Relaxed structures from a DFT study of Al on C's site at the extrinsic stacking fault on (111) in SiC (F-43m)

They can include metastable forms and reference structures, such as a clean host or a free molecule. Learned potentials proposed many of the starting structures, and made any amorphous part.

A guest at one site (AlC119Si120, charge -1), relaxed in r2SCAN:
240
Lattice="9.2414 -5.3355 0 0 10.671 0 0 0 25.1666" pbc="T T T"
C 4.621 -2.667 1.879
C 7.702 -2.668 1.879
C 0.001 0 1.879
C 3.08 0 1.879
C 6.161 0 1.879
C 1.541 2.667 1.879
C 4.622 2.668 1.879
C 7.702 2.668 1.879
C 0.001 5.335 1.879
C 3.081 5.336 1.879
C 6.162 5.336 1.879
C 1.54 8.004 1.879
Si 6.161 -3.557 2.504
Si 1.541 -0.889 2.504
Si 4.62 -0.889 2.504
Si 7.702 -0.89 2.504
Si 0.001 1.779 2.504
Si 3.081 1.779 2.504
Si 6.162 1.779 2.504
Si 1.541 4.446 2.504
Si 4.622 4.447 2.504
Si 7.702 4.447 2.504
Si 0.001 7.114 2.504
Si 3.08 7.115 2.504
C 6.16 -3.556 4.386
C 1.541 -0.889 4.386
C 4.62 -0.888 4.385
C 7.701 -0.891 4.385
C 0.001 1.779 4.386
C 3.082 1.779 4.386
C 6.163 1.779 4.385
C 1.541 4.445 4.385
C 4.622 4.448 4.385
C 7.702 4.446 4.386
C 0.001 7.113 4.386
C 3.079 7.115 4.385
Si 7.701 -4.446 5.013
Si 3.081 -1.778 5.014
Si 6.159 -1.777 5.013
Si 1.541 0.89 5.013
Si 4.624 0.891 5.013
Si 7.702 0.887 5.013
Si 0.001 3.557 5.014
Si 3.083 3.558 5.013
Si 6.162 3.557 5.014
Si 1.541 6.222 5.013
Si 4.619 6.227 5.013
Si 0.001 8.892 5.013
C 7.7 -4.445 6.892
C 3.08 -1.778 6.895
C 6.156 -1.776 6.892
C 1.543 0.89 6.892
C 4.626 0.893 6.892
C 7.702 0.884 6.892
C 0.001 3.556 6.895
C 3.086 3.56 6.892
C 6.162 3.558 6.895
C 1.54 6.219 6.892
C 4.617 6.228 6.892
C 0.001 8.891 6.892
Si 4.619 -2.667 7.528
Si 7.694 -2.665 7.518
Si 0.001 0 7.519
Si 3.087 0.005 7.518
Si 6.162 0 7.527
Si 1.548 2.671 7.518
Si 4.623 2.669 7.528
Si 7.703 2.66 7.518
Si 0.001 5.334 7.528
Si 3.081 5.336 7.527
Si 6.156 5.341 7.518
Si 1.539 7.996 7.518
C 4.62 -2.667 9.411
C 7.688 -2.66 9.389
C 0.001 0 9.399
C 3.094 0.008 9.389
C 6.162 0 9.41
C 1.554 2.676 9.389
C 4.623 2.669 9.411
C 7.702 2.652 9.389
C 0.001 5.334 9.411
C 3.081 5.336 9.41
C 6.148 5.343 9.389
C 1.541 7.988 9.389
Si 6.161 -3.557 10.046
Si 1.57 -0.906 10
Si 4.623 -0.889 10.049
Si 7.701 -0.888 10.049
Si 0.001 1.812 10
Si 3.082 1.779 10.046
Si 6.161 1.777 10.049
Si 1.542 4.448 10.049
Si 4.619 4.447 10.049
Si 7.673 4.43 10
Si 0.001 7.114 10.046
Si 3.082 7.112 10.049
C 6.162 -3.557 11.941
C 1.594 -0.919 11.856
C 4.627 -0.89 11.938
C 7.7 -0.884 11.938
C 0.001 1.84 11.856
C 3.08 1.778 11.941
C 6.158 1.775 11.938
C 4.616 4.446 11.938
C 7.649 4.416 11.856
C 1.543 4.451 11.938
C 0.001 7.115 11.941
C 3.084 7.11 11.938
Si 0.001 0 12.274
Si 4.62 -2.666 12.576
Si 7.702 -2.664 12.572
Si 3.084 -0.001 12.572
Si 6.161 0 12.574
Si 1.541 2.671 12.572
Si 4.623 2.669 12.576
Si 7.699 2.666 12.572
Si 0.001 5.334 12.576
Si 3.081 5.336 12.574
Si 6.159 5.334 12.572
Si 1.544 8.002 12.572
Al 0.001 0 14.449
C 4.614 -2.663 14.466
C 7.655 -2.582 14.462
C 3.178 -0.002 14.462
C 6.162 0 14.456
C 7.651 2.585 14.462
C 4.628 2.672 14.466
C 1.588 2.753 14.462
C 0.001 5.328 14.466
C 3.081 5.336 14.456
C 6.064 5.334 14.462
C 1.591 7.921 14.462
Si 3.076 -1.775 15.102
Si 6.135 -1.743 15.093
Si 7.684 0.849 15.093
Si 4.665 0.895 15.093
Si 0.001 3.552 15.102
Si 3.108 3.592 15.093
Si 6.166 3.56 15.102
Si 1.558 6.185 15.093
Si 4.577 6.231 15.093
Si 7.469 -4.312 15.193
Si 1.774 1.024 15.193
Si 0 8.624 15.193
C 3.073 -1.773 17.005
C 6.152 -1.769 16.998
C 4.634 0.893 16.998
C 7.699 0.877 16.998
C 0.001 3.548 17.005
C 3.091 3.566 16.998
C 6.17 3.562 17.005
C 1.544 6.212 16.998
C 4.609 6.229 16.998
C 7.65 -4.416 17.076
C 1.593 0.92 17.076
C 0.001 8.833 17.076
Si 4.616 -2.665 17.619
Si 7.687 -2.652 17.649
Si 0.001 0 17.587
Si 3.102 0.005 17.649
Si 6.162 0 17.627
Si 7.696 2.648 17.649
Si 1.555 2.684 17.649
Si 4.626 2.671 17.619
Si 0.001 5.33 17.619
Si 3.081 5.336 17.627
Si 6.141 5.341 17.649
Si 1.547 7.983 17.649
C 4.623 -2.669 19.515
C 7.701 -2.654 19.533
C 0.001 0 19.503
C 3.093 -0.006 19.534
C 6.161 0 19.52
C 1.541 2.681 19.534
C 4.619 2.667 19.515
C 7.691 2.661 19.534
C 0.001 5.338 19.515
C 3.081 5.336 19.52
C 6.15 5.33 19.534
C 1.552 7.997 19.534
Si 6.162 -3.557 20.141
Si 1.541 -0.889 20.135
Si 4.626 -0.893 20.147
Si 7.703 -0.882 20.147
Si 0.001 1.779 20.135
Si 3.081 1.779 20.141
Si 6.155 1.777 20.147
Si 4.616 4.442 20.147
Si 7.702 4.447 20.135
Si 1.54 4.453 20.147
Si 0.001 7.115 20.141
Si 3.087 7.112 20.147
C 6.161 -3.557 22.031
C 1.541 -0.889 22.027
C 4.624 -0.891 22.034
C 7.702 -0.885 22.034
C 0.001 1.779 22.027
C 3.081 1.779 22.031
C 6.158 1.777 22.034
C 4.618 4.444 22.034
C 7.702 4.447 22.027
C 1.54 4.451 22.034
C 0.001 7.114 22.031
C 3.085 7.113 22.034
Si 7.703 -4.446 22.649
Si 1.54 0.889 22.649
Si 0.001 8.894 22.649
Si 3.081 -1.778 22.651
Si 6.163 -1.779 22.654
Si 4.62 0.888 22.654
Si 7.701 0.891 22.654
Si 0.001 3.558 22.651
Si 3.079 3.557 22.654
Si 6.161 3.557 22.651
Si 1.541 6.227 22.654
Si 4.622 6.224 22.654
C 7.702 -4.446 24.537
C 3.081 -1.778 24.538
C 6.162 -1.779 24.54
C 1.541 0.889 24.537
C 4.62 0.889 24.54
C 7.702 0.89 24.54
C 0.001 3.557 24.538
C 3.08 3.557 24.54
C 6.162 3.557 24.538
C 1.541 6.226 24.54
C 4.622 6.224 24.54
C 0.001 8.893 24.537
Si 4.621 -2.668 25.161
Si 7.702 -2.668 25.161
Si 0.001 0 25.16
Si 3.08 0 25.161
Si 6.161 0 25.162
Si 1.54 2.667 25.161
Si 4.621 2.668 25.161
Si 7.702 2.669 25.161
Si 0.001 5.336 25.161
Si 3.081 5.336 25.162
Si 6.162 5.336 25.161
Si 1.54 8.004 25.161

A guest at one site (AlC119Si120, charge -1), relaxed in r2SCAN:
240
Lattice="9.2414 -5.3355 0 0 10.671 0 0 0 25.1666" pbc="T T T"
C 7.7 -2.667 1.872
C 0.003 0.001 1.868
C 3.081 -0.001 1.87
C 6.159 0.001 1.868
C 9.24 0 1.872
C 1.54 2.668 1.87
C 4.622 2.668 1.87
C 7.703 2.668 1.872
C 3.081 5.332 1.868
C 6.163 5.336 1.872
C 1.541 8.001 1.872
C 4.621 8.001 1.872
Si 6.161 -3.557 2.503
Si 1.541 -0.89 2.498
Si 4.621 -0.89 2.498
Si 7.697 -0.887 2.497
Si 0 1.779 2.498
Si 3.081 1.778 2.497
Si 6.162 1.779 2.498
Si 1.54 4.446 2.498
Si 4.622 4.446 2.498
Si 7.706 4.449 2.497
Si 0 7.114 2.503
Si 3.081 7.108 2.497
C 6.161 -3.557 4.387
C 9.24 -3.555 4.376
C 4.62 -0.892 4.376
C 7.693 -0.885 4.374
C 3.081 1.778 4.376
C 6.163 1.78 4.376
C 1.538 4.446 4.376
C 4.624 4.446 4.376
C 7.71 4.451 4.374
C 0 7.114 4.387
C 3.081 7.103 4.374
C 1.542 9.779 4.376
Si 7.705 -4.445 5.015
Si 6.158 -1.777 5.015
Si 9.231 -1.773 4.997
Si 1.539 0.888 5.004
Si 4.623 0.888 5.004
Si 7.698 0.891 5.015
Si 3.081 3.559 5.004
Si 6.172 3.563 4.997
Si 1.541 6.22 5.015
Si 4.621 6.22 5.015
Si 0.004 8.894 5.015
Si 3.081 8.879 4.997
C 7.707 -4.442 6.898
C 6.155 -1.777 6.898
C 9.22 -1.766 6.864
C 1.539 0.888 6.879
C 4.623 0.888 6.879
C 7.697 0.893 6.898
C 3.081 3.559 6.879
C 6.183 3.569 6.864
C 1.539 6.218 6.898
C 4.622 6.218 6.898
C 0.007 8.894 6.898
C 3.081 8.867 6.864
Si 7.697 -2.662 7.526
Si 0.007 0.003 7.532
Si 3.081 -0.03 7.482
Si 6.155 0.003 7.532
Si 9.234 0 7.526
Si 1.515 2.682 7.482
Si 4.647 2.682 7.482
Si 7.706 2.674 7.526
Si 3.081 5.328 7.532
Si 6.169 5.336 7.526
Si 1.544 7.996 7.526
Si 4.618 7.996 7.526
C 3.081 -0.062 9.327
C 1.487 2.698 9.327
C 4.675 2.698 9.327
C 7.694 -2.661 9.41
C 0.01 0.005 9.422
C 6.152 0.005 9.422
C 9.231 0.003 9.41
C 7.71 2.675 9.41
C 3.081 5.324 9.422
C 6.172 5.338 9.41
C 1.543 7.992 9.41
C 4.619 7.992 9.41
Si 3.081 1.778 9.751
Si 6.161 -3.557 10.053
Si 9.238 -3.544 10.05
Si 4.612 -0.9 10.05
Si 7.693 -0.885 10.055
Si 6.166 1.792 10.05
Si 1.527 4.443 10.05
Si 4.635 4.443 10.05
Si 7.71 4.451 10.055
Si 0.001 7.114 10.053
Si 3.081 7.104 10.055
Si 1.55 9.771 10.05
C 6.161 -3.557 11.948
C 9.145 -3.55 11.946
C 4.663 -0.977 11.946
C 6.258 1.786 11.946
C 1.486 4.526 11.946
C 4.676 4.526 11.946
C 0 7.114 11.948
C 1.499 9.694 11.946
C 7.689 -0.882 11.95
Al 3.081 1.778 11.955
C 7.714 4.453 11.95
C 3.081 7.099 11.95
Si 7.658 -2.655 12.576
Si 0.013 0.007 12.57
Si 6.149 0.007 12.57
Si 9.208 0.031 12.576
Si 7.746 2.681 12.576
Si 3.081 5.321 12.57
Si 6.195 5.366 12.576
Si 1.53 7.958 12.576
Si 4.631 7.958 12.576
Si 3.081 -0.271 12.686
Si 1.306 2.803 12.686
Si 4.856 2.803 12.686
C 7.69 -2.659 14.477
C 0.007 0.004 14.468
C 6.154 0.004 14.468
C 9.228 0.005 14.477
C 7.714 2.677 14.477
C 3.081 5.327 14.468
C 6.176 5.341 14.477
C 1.543 7.988 14.477
C 4.619 7.988 14.477
C 3.081 -0.058 14.565
C 1.491 2.696 14.565
C 4.671 2.696 14.565
Si 7.708 -4.437 15.102
Si 6.15 -1.779 15.102
Si 9.211 -1.761 15.147
Si 1.541 0.889 15.109
Si 4.62 0.889 15.109
Si 7.696 0.899 15.102
Si 3.081 3.556 15.109
Si 6.192 3.574 15.147
Si 1.535 6.214 15.102
Si 4.627 6.214 15.102
Si 0.012 8.892 15.102
Si 3.081 8.857 15.147
C 7.706 -4.44 17.003
C 6.153 -1.778 17.003
C 9.219 -1.766 17.033
C 1.54 0.889 17.009
C 4.622 0.889 17.009
C 7.697 0.896 17.003
C 3.081 3.557 17.009
C 6.184 3.57 17.033
C 1.537 6.217 17.003
C 4.625 6.217 17.003
C 0.009 8.893 17.003
C 3.081 8.866 17.033
Si 7.692 -2.664 17.633
Si 0.004 0.001 17.623
Si 3.081 -0.007 17.622
Si 6.158 0.001 17.623
Si 9.234 0.006 17.633
Si 1.535 2.671 17.622
Si 4.627 2.671 17.622
Si 7.711 2.672 17.633
Si 3.081 5.332 17.623
Si 6.17 5.341 17.633
Si 1.54 7.993 17.633
Si 4.622 7.993 17.633
C 7.697 -2.669 19.52
C 0 -0.001 19.513
C 3.081 -0.002 19.513
C 6.162 -0.001 19.513
C 9.24 0.004 19.52
C 1.539 2.668 19.513
C 4.623 2.668 19.513
C 7.706 2.666 19.52
C 3.081 5.336 19.513
C 6.163 5.34 19.52
C 1.537 7.999 19.52
C 4.624 7.999 19.52
Si 6.161 -3.557 20.145
Si 1.541 -0.891 20.135
Si 4.621 -0.891 20.135
Si 7.701 -0.889 20.138
Si 0 1.778 20.135
Si 3.081 1.778 20.132
Si 6.162 1.778 20.135
Si 1.54 4.446 20.135
Si 4.622 4.446 20.135
Si 7.703 4.446 20.138
Si 0 7.114 20.145
Si 3.081 7.112 20.138
C 6.161 -3.557 22.029
C 1.541 -0.89 22.022
C 4.621 -0.89 22.022
C 7.701 -0.889 22.024
C 0 1.778 22.022
C 3.081 1.778 22.02
C 6.162 1.778 22.022
C 1.54 4.446 22.022
C 4.621 4.446 22.022
C 7.702 4.446 22.024
C 0 7.114 22.029
C 3.081 7.113 22.024
Si 7.702 -4.446 22.648
Si 3.081 -1.779 22.646
Si 6.161 -1.779 22.648
Si 1.541 0.889 22.644
Si 4.621 0.889 22.644
Si 7.701 0.889 22.648
Si 0 3.557 22.646
Si 3.081 3.556 22.644
Si 6.162 3.557 22.646
Si 1.541 6.224 22.648
Si 4.621 6.224 22.648
Si 0.001 8.892 22.648
C 7.702 -4.446 24.532
C 3.081 -1.78 24.531
C 6.161 -1.778 24.532
C 1.541 0.889 24.528
C 4.62 0.889 24.528
C 7.701 0.889 24.532
C 0 3.557 24.531
C 3.081 3.556 24.528
C 6.162 3.557 24.531
C 1.541 6.224 24.532
C 4.621 6.224 24.532
C 0.001 8.893 24.532
Si 4.621 -2.669 25.157
Si 7.701 -2.668 25.157
Si 0.002 0 25.155
Si 3.081 0 25.155
Si 6.16 0 25.155
Si 1.541 2.667 25.155
Si 4.621 2.667 25.155
Si 7.702 2.668 25.157
Si 0 5.336 25.157
Si 3.081 5.334 25.155
Si 6.162 5.336 25.157
Si 1.541 8.002 25.157

A guest at one site (AlC119Si120, charge -1), relaxed in r2SCAN:
240
Lattice="9.2414 -5.3355 0 0 10.671 0 0 0 25.1666" pbc="T T T"
Si 4.623 -2.669 -0.001
Si 7.705 -2.67 0.005
Si 0 0 0.001
Si 3.08 0 0.001
Si 6.163 -0.002 -0.001
Si 1.54 2.668 0.001
Si 4.616 2.665 0.005
Si 7.699 2.667 -0.001
Si 0.001 5.338 -0.001
Si 3.08 5.338 -0.001
Si 6.159 5.334 -0.001
Si 1.54 8.008 0.005
C 4.622 -2.669 1.886
C 7.703 -2.669 1.891
C 0 0 1.888
C 3.08 0 1.888
C 6.162 -0.001 1.886
C 1.54 2.667 1.888
C 4.618 2.666 1.891
C 7.7 2.667 1.886
C 0 5.337 1.886
C 3.081 5.336 1.886
C 6.16 5.335 1.886
C 1.54 8.006 1.891
Si 6.162 -3.558 2.51
Si 1.54 -0.888 2.512
Si 4.621 -0.89 2.509
Si 7.702 -0.89 2.51
Si 0.001 1.778 2.512
Si 3.08 1.778 2.512
Si 6.16 1.778 2.51
Si 1.54 4.447 2.509
Si 4.62 4.446 2.51
Si 7.701 4.446 2.509
Si 0 7.115 2.51
Si 3.081 7.115 2.51
C 6.161 -3.557 4.394
C 1.54 -0.889 4.396
C 4.621 -0.89 4.394
C 7.701 -0.89 4.394
C 0 1.778 4.396
C 3.08 1.778 4.396
C 6.161 1.778 4.394
C 1.54 4.446 4.394
C 4.62 4.446 4.394
C 7.701 4.446 4.394
C 0 7.114 4.394
C 3.08 7.114 4.394
Si 7.701 -4.446 5.02
Si 3.081 -1.779 5.02
Si 6.161 -1.779 5.019
Si 1.54 0.889 5.022
Si 4.621 0.889 5.02
Si 7.701 0.889 5.017
Si 0 3.557 5.02
Si 3.08 3.557 5.02
Si 6.161 3.557 5.019
Si 1.54 6.225 5.019
Si 4.621 6.225 5.017
Si 0 8.892 5.02
C 7.7 -4.446 6.902
C 3.081 -1.779 6.902
C 6.16 -1.778 6.901
C 1.54 0.889 6.903
C 4.621 0.889 6.902
C 7.701 0.889 6.897
C -0.001 3.557 6.902
C 3.081 3.557 6.902
C 6.161 3.557 6.901
C 1.54 6.224 6.901
C 4.621 6.225 6.897
C 0 8.892 6.902
Si 7.7 -2.667 7.529
Si 3.081 -0.001 7.529
Si 6.163 0.001 7.527
Si 9.239 0.001 7.527
Si 1.54 2.669 7.529
Si 4.622 2.668 7.529
Si 7.701 2.665 7.527
Si 3.082 5.337 7.527
Si 6.159 5.336 7.527
Si 1.54 8.002 7.529
Si 4.621 8.001 7.527
Si -0.001 10.67 7.529
C 7.699 -2.667 9.408
C 3.084 -0.002 9.407
C 6.166 0.001 9.405
C 9.238 0.004 9.405
C 1.54 2.671 9.407
C 4.622 2.669 9.408
C 7.699 2.663 9.405
C 3.084 5.339 9.405
C 6.156 5.336 9.405
C 9.238 5.333 9.407
C 1.54 8.001 9.408
C 4.622 7.998 9.405
Si 9.239 -3.556 10.038
Si 4.631 -0.896 10.032
Si 7.703 -0.89 10.047
Si 3.083 1.78 10.038
Si 6.16 1.776 10.047
Si 9.24 1.78 10.047
Si 4.618 4.446 10.047
Si 7.69 4.44 10.032
Si 1.54 4.458 10.033
Si 3.081 7.116 10.047
Si 6.162 7.112 10.047
Si 1.54 9.779 10.038
C 9.239 -3.556 11.919
C 4.643 -0.902 11.904
C 7.708 -0.891 11.936
C 3.082 1.779 11.919
C 6.157 1.773 11.936
C 9.239 1.785 11.936
C 4.614 4.445 11.936
C 7.679 4.433 11.904
C 1.54 4.472 11.904
C 3.083 7.12 11.936
C 6.165 7.109 11.936
C 1.54 9.779 11.919
Si 3.106 -0.015 12.519
Si 1.54 2.697 12.52
Si 9.216 5.321 12.519
Si 4.628 -2.669 12.564
Si 7.707 -2.671 12.569
Si 6.165 -0.006 12.564
Si 4.615 2.664 12.569
Si 7.693 2.667 12.564
Si 0.003 5.342 12.564
Si 3.077 5.342 12.564
Si 6.156 5.329 12.564
Si 1.54 8.01 12.569
C 4.631 -2.671 14.447
C 3.132 -0.03 14.365
C 6.169 -0.008 14.447
C 1.54 2.726 14.365
C 7.691 2.664 14.447
C 0.003 5.346 14.447
C 3.078 5.346 14.447
C 6.153 5.328 14.447
C 9.19 5.306 14.365
C 7.71 -2.673 14.458
C 4.611 2.662 14.458
C 1.54 8.014 14.458
Si 1.54 0.889 14.799
Si 3.094 -1.775 15.087
Si 6.169 -1.783 15.093
Si 4.625 0.876 15.087
Si 7.701 0.889 15.091
Si 0.01 3.567 15.087
Si 3.071 3.567 15.087
Si 6.153 3.552 15.093
Si 9.228 3.56 15.087
Si 1.54 6.234 15.093
Si 4.621 6.225 15.091
Si 7.697 6.211 15.087
C 6.174 -1.786 16.987
C 9.2 -1.691 16.982
Al 1.54 0.889 17.004
C 4.717 0.881 16.982
C 7.701 0.889 16.985
C 6.148 3.549 16.987
C 9.186 3.477 16.982
C 3.122 3.644 16.982
C 1.54 6.239 16.987
C 4.621 6.225 16.985
C 7.605 6.217 16.982
C 3.135 8.813 16.982
Si 7.714 -2.675 17.607
Si 6.204 -0.014 17.613
Si 9.231 0.044 17.613
Si 7.668 2.637 17.613
Si 4.608 2.66 17.607
Si 6.118 5.322 17.613
Si 3.091 5.38 17.613
Si 1.54 8.018 17.607
Si 4.654 7.972 17.613
Si 3.318 -0.137 17.729
Si 1.54 2.941 17.729
Si 9.005 5.198 17.729
C 4.635 -2.673 19.514
C 7.709 -2.673 19.504
C 6.173 -0.01 19.514
C 4.613 2.663 19.504
C 7.687 2.662 19.514
C 6.149 5.326 19.514
C 0.002 5.351 19.514
C 3.078 5.351 19.514
C 1.54 8.013 19.504
C 3.132 -0.03 19.607
C 1.54 2.727 19.607
C 9.19 5.306 19.607
Si 1.54 -0.888 20.145
Si 7.713 -0.891 20.134
Si 0.001 1.778 20.145
Si 3.08 1.778 20.145
Si 6.154 1.769 20.134
Si 9.237 1.789 20.134
Si 4.609 4.444 20.134
Si 3.085 7.125 20.134
Si 6.168 7.105 20.134
Si 4.652 -0.907 20.181
Si 7.67 4.428 20.181
Si 1.54 4.482 20.181
C 9.24 -3.556 22.04
C 7.708 -0.892 22.029
C 3.082 1.779 22.04
C 6.155 1.774 22.029
C 4.614 4.443 22.029
C -0.001 7.121 22.029
C 3.081 7.121 22.029
C 6.167 7.11 22.029
C 1.54 9.78 22.04
C 4.644 -0.903 22.064
C 7.678 4.433 22.064
C 1.54 4.473 22.064
Si 7.701 0.889 22.647
Si 4.621 6.225 22.647
Si 3.085 -1.777 22.659
Si 6.175 -1.787 22.666
Si 1.54 0.889 22.655
Si 4.621 0.884 22.659
Si 6.147 3.549 22.666
Si 0.004 3.56 22.659
Si 3.076 3.56 22.659
Si 9.237 3.559 22.659
Si 1.54 6.241 22.666
Si 7.701 6.219 22.659
C 3.082 -1.778 24.548
C 1.54 0.889 24.546
C 4.621 0.888 24.548
C 7.701 0.889 24.539
C 0.001 3.558 24.548
C 3.08 3.558 24.548
C 9.24 3.557 24.548
C 4.621 6.225 24.539
C 7.701 6.224 24.548
C 6.17 -1.784 24.552
C 6.152 3.552 24.552
C 1.54 6.235 24.552

A guest at one site (AlC119Si120, charge -1), relaxed in r2SCAN:
240
Lattice="9.2414 -5.3355 0 0 10.671 0 0 0 25.1666" pbc="T T T"
C 4.612 -2.663 1.86
C 7.699 -2.668 1.862
C 0 -0.001 1.864
C 3.082 0.001 1.862
C 6.161 -0.001 1.872
C 1.543 2.667 1.862
C 4.63 2.672 1.86
C 7.702 2.665 1.862
C 0 5.324 1.86
C 3.081 5.335 1.872
C 6.16 5.337 1.862
C 1.539 8 1.862
Si 6.15 -3.551 2.482
Si 1.542 -0.891 2.491
Si 4.618 -0.888 2.501
Si 7.701 -0.893 2.501
Si 0 1.78 2.491
Si 3.092 1.784 2.482
Si 6.164 1.779 2.501
Si 1.541 4.442 2.501
Si 4.624 4.447 2.501
Si 7.699 4.444 2.491
Si 0 7.1 2.482
Si 3.078 7.115 2.501
C 6.139 -3.545 4.348
C 3.103 1.791 4.348
C 0 7.087 4.348
C 1.543 -0.891 4.368
C 4.617 -0.886 4.384
C 7.7 -0.895 4.384
C 0 1.78 4.368
C 6.166 1.779 4.384
C 1.542 4.44 4.384
C 4.625 4.449 4.384
C 7.699 4.444 4.368
C 3.075 7.115 4.384
Si 7.673 -4.431 4.969
Si 3.077 -1.777 5.019
Si 6.155 -1.779 5.013
Si 1.569 0.905 4.969
Si 4.624 0.894 5.013
Si 7.704 0.883 5.013
Si 0 3.552 5.019
Si 3.087 3.557 5.013
Si 6.165 3.559 5.019
Si 1.537 6.218 5.013
Si 4.617 6.229 5.013
Si 0 8.859 4.969
C 7.643 -4.413 6.814
C 1.599 0.922 6.815
C 0 8.824 6.814
C 3.077 -1.777 6.908
C 6.154 -1.777 6.898
C 4.626 0.893 6.898
C 7.703 0.881 6.898
C 0 3.552 6.907
C 3.087 3.559 6.898
C 6.165 3.558 6.907
C 1.539 6.217 6.898
C 4.615 6.229 6.898
Si 0 -0.001 7.213
Si 4.62 -2.668 7.54
Si 7.696 -2.667 7.535
Si 3.085 0.003 7.535
Si 6.161 -0.001 7.533
Si 1.546 2.669 7.535
Si 4.621 2.667 7.54
Si 7.702 2.661 7.535
Si 0 5.334 7.54
Si 3.081 5.335 7.533
Si 6.157 5.339 7.535
Si 1.539 7.997 7.535
C 4.627 -2.672 9.43
C 7.65 -2.586 9.426
Al 0 -0.001 9.391
C 3.178 0.003 9.427
C 6.161 -0.001 9.417
C 7.655 2.581 9.426
C 1.592 2.75 9.427
C 4.615 2.663 9.43
C 0 5.342 9.43
C 3.08 5.335 9.417
C 6.064 5.338 9.426
C 1.586 7.917 9.427
Si 6.165 -3.56 10.065
Si 4.665 -0.895 10.055
Si 7.684 -0.85 10.055
Si 6.135 1.742 10.055
Si 3.077 1.776 10.065
Si 4.577 4.44 10.055
Si 1.558 4.486 10.055
Si 0 7.117 10.065
Si 3.107 7.078 10.055
Si 1.77 -1.022 10.152
Si 0 2.043 10.152
Si 7.472 4.313 10.152
C 6.169 -3.562 11.969
C 1.59 -0.919 12.036
C 4.633 -0.894 11.961
C 7.698 -0.877 11.961
C 0 1.836 12.037
C 3.072 1.773 11.969
C 6.151 1.769 11.961
C 4.608 4.442 11.961
C 7.651 4.416 12.037
C 1.543 4.458 11.961
C 0 7.123 11.969
C 3.09 7.104 11.961
Si 0 -0.001 12.549
Si 4.626 -2.671 12.582
Si 7.695 -2.649 12.61
Si 3.1 -0.005 12.61
Si 6.161 -0.001 12.589
Si 1.546 2.687 12.61
Si 4.616 2.664 12.582
Si 7.687 2.652 12.61
Si 0 5.341 12.582
Si 3.08 5.335 12.589
Si 6.141 5.33 12.61
Si 1.554 7.988 12.61
C 4.619 -2.667 14.477
C 7.691 -2.661 14.495
C 0 -0.001 14.465
C 3.092 0.005 14.495
C 6.161 -0.001 14.483
C 1.551 2.674 14.495
C 4.623 2.668 14.477
C 7.7 2.654 14.495
C 0 5.333 14.477
C 3.081 5.335 14.483
C 6.15 5.34 14.495
C 1.541 7.99 14.495
Si 7.701 -4.447 15.102
Si 3.081 -1.779 15.108
Si 6.155 -1.777 15.113
Si 1.54 0.888 15.102
Si 4.626 0.893 15.113
Si 7.703 0.882 15.113
Si 0 3.556 15.108
Si 3.087 3.558 15.113
Si 6.161 3.556 15.108
Si 1.539 6.217 15.113
Si 4.616 6.229 15.113
Si 0 8.892 15.102
C 7.702 -4.447 16.998
C 3.081 -1.779 17.002
C 6.157 -1.778 17.006
C 1.54 0.888 16.998
C 4.624 0.891 17.006
C 7.702 0.884 17.006
C 0 3.556 17.002
C 3.085 3.558 17.006
C 6.161 3.556 17.002
C 1.54 6.22 17.006
C 4.617 6.227 17.006
C 0 8.892 16.998
Si 4.619 -2.667 17.625
Si 7.7 -2.669 17.619
Si 0 -0.001 17.618
Si 3.081 0 17.619
Si 6.161 -0.001 17.626
Si 1.542 2.667 17.619
Si 4.623 2.668 17.625
Si 7.702 2.666 17.619
Si 0 5.332 17.625
Si 3.081 5.335 17.626
Si 6.161 5.336 17.619
Si 1.539 8.002 17.619
C 4.62 -2.668 19.51
C 7.701 -2.669 19.506
C 0 -0.001 19.505
C 3.081 0 19.506
C 6.161 -0.001 19.511
C 1.541 2.667 19.507
C 4.622 2.668 19.51
C 7.702 2.667 19.506
C 0 5.334 19.51
C 3.081 5.335 19.511
C 6.161 5.335 19.507
C 1.54 8.002 19.506
Si 6.161 -3.558 20.131
Si 1.54 -0.89 20.129
Si 4.62 -0.889 20.132
Si 7.701 -0.891 20.132
Si 0 1.777 20.129
Si 3.081 1.778 20.131
Si 6.162 1.778 20.132
Si 1.541 4.445 20.132
Si 4.621 4.446 20.132
Si 7.702 4.446 20.129
Si 0 7.113 20.131
Si 3.08 7.113 20.132
C 6.161 -3.558 22.016
C 1.54 -0.89 22.014
C 4.62 -0.889 22.016
C 7.701 -0.891 22.016
C 0 1.777 22.014
C 3.081 1.778 22.016
C 6.162 1.778 22.016
C 1.541 4.445 22.016
C 4.621 4.446 22.016
C 7.702 4.446 22.014
C 0 7.113 22.016
C 3.08 7.113 22.016
Si 7.701 -4.447 22.64
Si 3.079 -1.778 22.64
Si 6.16 -1.779 22.642
Si 1.54 0.888 22.64
Si 4.622 0.889 22.642
Si 7.701 0.888 22.642
Si 0 3.555 22.64
Si 3.081 3.557 22.642
Si 6.162 3.557 22.64
Si 1.54 6.223 22.642
Si 4.62 6.224 22.642
Si 0 8.892 22.64
C 7.701 -4.447 24.523
C 3.078 -1.778 24.52
C 6.16 -1.779 24.524
C 1.541 0.889 24.523
C 4.622 0.889 24.524
C 7.701 0.887 24.524
C 0 3.554 24.52
C 3.082 3.557 24.524
C 6.163 3.558 24.52
C 1.54 6.222 24.524
C 4.619 6.225 24.524
C 0 8.891 24.523
Si 4.616 -2.666 25.149
Si 7.701 -2.668 25.15
Si 3.081 0 25.15
Si 1.541 2.667 25.15
Si 4.625 2.67 25.149
Si 7.701 2.666 25.15
Si 0 5.33 25.149
Si 6.161 5.335 25.15
Si 1.54 8.002 25.15
Si 0 -0.001 25.151
Si 6.161 -0.001 25.155
Si 3.081 5.335 25.155
